Relaxed structures: Pm-3m ThRh3(100) on I41/amd MoB(001)

5 cells of ThRh3(100) on 9 of MoB(001), with [02-1] along [010]; the film is strained by +2.1% and +2.1% in the plane and −1.9% along its normal. The learned potential PET-MAD placed the film on the substrate, for up to three pairs of terminations. DFT then relaxed up to 6 Å on each side of the interface, with the rest of the substrate held and the rest of the film rigid, and the same atoms of each slab alone.

The interface (54 B, 54 Mo, 45 Rh and 15 Th atoms), relaxed in r2SCAN+rVV10:
168
Lattice="9.3451 0 0 0 9.3451 0 0 0 36" pbc="T T F"
B 1.558 0.004 6.52
B 4.673 0.004 6.52
B 7.788 0.004 6.52
B 1.558 3.119 6.52
B 4.673 3.119 6.52
B 7.788 3.119 6.52
B 1.558 6.234 6.52
B 4.673 6.234 6.52
B 7.788 6.234 6.52
Mo 0 1.559 6.849
Mo 3.115 1.559 6.849
Mo 6.23 1.559 6.849
Mo 0 4.674 6.849
Mo 3.115 4.674 6.849
Mo 6.23 4.674 6.849
Mo 0 7.789 6.849
Mo 3.115 7.789 6.849
Mo 6.23 7.789 6.849
Mo 1.557 0 8.75
Mo 4.672 0 8.75
Mo 7.787 0 8.75
Mo 1.557 3.115 8.75
Mo 4.672 3.115 8.75
Mo 7.787 3.115 8.75
Mo 1.557 6.23 8.75
Mo 4.672 6.23 8.75
Mo 7.787 6.23 8.75
B 3.113 1.557 9.382
B 6.228 1.557 9.382
B 9.343 1.557 9.382
B 3.113 4.672 9.382
B 6.228 4.672 9.382
B 9.343 4.672 9.382
B 3.113 7.787 9.382
B 6.228 7.787 9.382
B 9.343 7.787 9.382
B 1.556 1.558 10.453
B 4.671 1.558 10.453
B 7.786 1.558 10.453
B 1.556 4.673 10.453
B 4.671 4.673 10.453
B 7.786 4.673 10.453
B 1.556 7.788 10.453
B 4.671 7.788 10.453
B 7.786 7.788 10.453
Mo 3.114 0.002 11.153
Mo 6.229 0.002 11.153
Mo 9.344 0.002 11.153
Mo 3.114 3.117 11.153
Mo 6.229 3.117 11.153
Mo 9.344 3.117 11.153
Mo 3.114 6.232 11.153
Mo 6.229 6.232 11.153
Mo 9.344 6.232 11.153
Mo 4.674 1.542 12.949
Mo 7.778 1.544 12.932
Mo 1.564 1.554 12.937
Mo 1.564 4.672 12.918
Mo 4.671 4.674 12.924
Mo 7.778 4.676 12.918
Mo 1.564 7.804 12.932
Mo 4.668 7.806 12.948
Mo 7.779 7.794 12.937
B 3.127 3.113 13.643
B 6.225 3.113 13.642
B 9.342 3.12 13.624
B 0.001 6.227 13.624
B 3.118 6.235 13.642
B 6.216 6.235 13.643
B 3.125 0.005 13.681
B 9.344 0.001 13.653
B 6.218 9.343 13.681
B 3.115 1.559 14.702
B 6.236 1.551 14.702
B 9.34 1.554 14.67
B 3.118 4.671 14.675
B 6.224 4.676 14.675
B 9.344 4.673 14.683
B 0.003 7.793 14.67
B 3.107 7.796 14.702
B 6.228 7.788 14.702
Mo 1.558 3.115 15.342
Mo 7.784 3.115 15.339
Mo 1.559 6.232 15.339
Mo 7.785 6.232 15.341
Mo 1.558 0.014 15.394
Mo 4.686 3.103 15.383
Mo 4.657 6.244 15.383
Mo 7.785 9.333 15.394
Mo 4.671 0.001 15.478
Mo 0.012 1.594 17.131
Mo 3.079 4.69 17.126
Mo 6.264 4.657 17.126
Mo 9.331 7.752 17.131
Mo 3.114 1.629 17.197
Mo 6.301 1.569 17.202
Mo 6.229 7.718 17.197
Mo 3.042 7.778 17.202
Mo 9.344 4.673 17.277
B 1.59 3.143 17.622
B 7.81 3.089 17.621
B 7.753 6.204 17.62
B 1.533 6.258 17.622
B 7.839 0.017 17.747
B 4.658 3.164 17.739
B 4.685 6.183 17.739
B 1.504 9.329 17.747
B 4.67 0.001 18.375
Rh 4.67 4.673 19.347
Rh 2.714 0.372 19.377
Rh 5.045 1.962 19.386
Rh 4.296 7.383 19.386
Rh 6.628 8.973 19.377
Rh 9.343 9.344 19.354
Rh 0.816 2.771 19.486
Rh 7.44 3.861 19.491
Rh 1.9 5.477 19.489
Rh 8.526 6.569 19.486
Th 8.258 1.87 21.401
Th 2.798 3.58 21.396
Th 6.545 5.758 21.397
Th 1.085 7.469 21.399
Rh 9.343 4.669 21.473
Th 4.671 9.342 21.601
Rh 1.753 0.943 21.699
Rh 5.623 2.918 21.705
Rh 3.72 6.419 21.703
Rh 7.589 8.395 21.697
Rh 6.569 0.955 23.488
Rh 3.713 1.897 23.484
Rh 0.886 2.839 23.493
Rh 7.515 3.784 23.494
Rh 4.671 4.669 23.505
Rh 1.828 5.554 23.494
Rh 8.456 6.5 23.492
Rh 5.629 7.441 23.484
Rh 2.773 8.383 23.487
Rh 9.344 9.341 23.502
Rh 1.867 0.932 25.489
Th 8.41 1.866 25.495
Rh 5.605 2.801 25.489
Th 2.803 3.735 25.495
Rh 9.343 4.67 25.489
Th 6.541 5.604 25.495
Rh 3.736 6.539 25.489
Th 0.934 7.473 25.495
Rh 7.474 8.408 25.489
Th 4.672 9.342 25.495
Rh 6.543 0.929 27.531
Rh 3.731 1.865 27.528
Rh 0.936 2.798 27.531
Rh 7.47 3.734 27.528
Rh 4.674 4.667 27.531
Rh 1.863 5.603 27.528
Rh 8.412 6.536 27.531
Rh 5.601 7.472 27.528
Rh 2.805 8.405 27.531
Rh 9.338 9.341 27.528
Rh 1.869 0.924 29.336
Rh 5.607 2.793 29.336
Rh 0 4.662 29.336
Rh 3.738 6.531 29.336
Rh 7.476 8.4 29.336
Th 8.412 1.867 29.505
Th 2.805 3.736 29.505
Th 6.543 5.606 29.505
Th 0.936 7.474 29.505
Th 4.674 9.344 29.505

The strained slab of Pm-3m ThRh3(100) alone (45 Rh and 15 Th atoms), relaxed in r2SCAN+rVV10:
60
Lattice="9.3451 0 0 0 9.3451 0 0 0 23.04" pbc="T T F"
Rh 2.872 0.582 6.484
Rh 5.264 1.785 6.483
Rh 4.075 7.536 6.484
Rh 6.469 8.74 6.485
Rh 0.891 2.61 6.665
Rh 7.294 3.769 6.664
Rh 4.669 4.661 6.71
Rh 2.044 5.554 6.665
Rh 8.449 6.709 6.666
Rh 9.34 9.333 6.711
Th 8.261 1.877 8.368
Th 2.783 3.582 8.367
Th 6.556 5.74 8.368
Th 1.079 7.446 8.368
Rh 9.342 4.661 8.52
Th 4.67 9.334 8.522
Rh 1.737 0.938 8.75
Rh 5.617 2.92 8.749
Rh 3.721 6.403 8.75
Rh 7.601 8.385 8.751
Rh 6.56 0.948 10.5
Rh 3.709 1.88 10.5
Rh 0.892 2.837 10.511
Rh 7.516 3.766 10.512
Rh 4.669 4.661 10.533
Rh 1.821 5.556 10.512
Rh 8.447 6.486 10.511
Rh 5.628 7.442 10.5
Rh 2.778 8.375 10.5
Rh 9.341 9.334 10.533
Rh 1.865 0.924 12.494
Th 8.408 1.859 12.5
Rh 5.603 2.793 12.494
Th 2.801 3.728 12.5
Rh 9.341 4.662 12.494
Th 6.539 5.597 12.5
Rh 3.734 6.531 12.494
Th 0.932 7.466 12.5
Rh 7.472 8.4 12.494
Th 4.67 9.335 12.5
Rh 6.541 0.922 14.535
Rh 3.729 1.858 14.533
Rh 0.934 2.791 14.535
Rh 7.468 3.727 14.533
Rh 4.672 4.66 14.535
Rh 1.861 5.596 14.533
Rh 8.41 6.529 14.535
Rh 5.598 7.465 14.533
Rh 2.803 8.398 14.535
Rh 9.336 9.334 14.533
Rh 1.867 0.916 16.341
Rh 5.605 2.785 16.341
Rh 9.343 4.654 16.341
Rh 3.736 6.523 16.341
Rh 7.474 8.393 16.341
Th 8.41 1.86 16.51
Th 2.803 3.729 16.51
Th 6.541 5.598 16.51
Th 0.934 7.467 16.51
Th 4.672 9.336 16.51
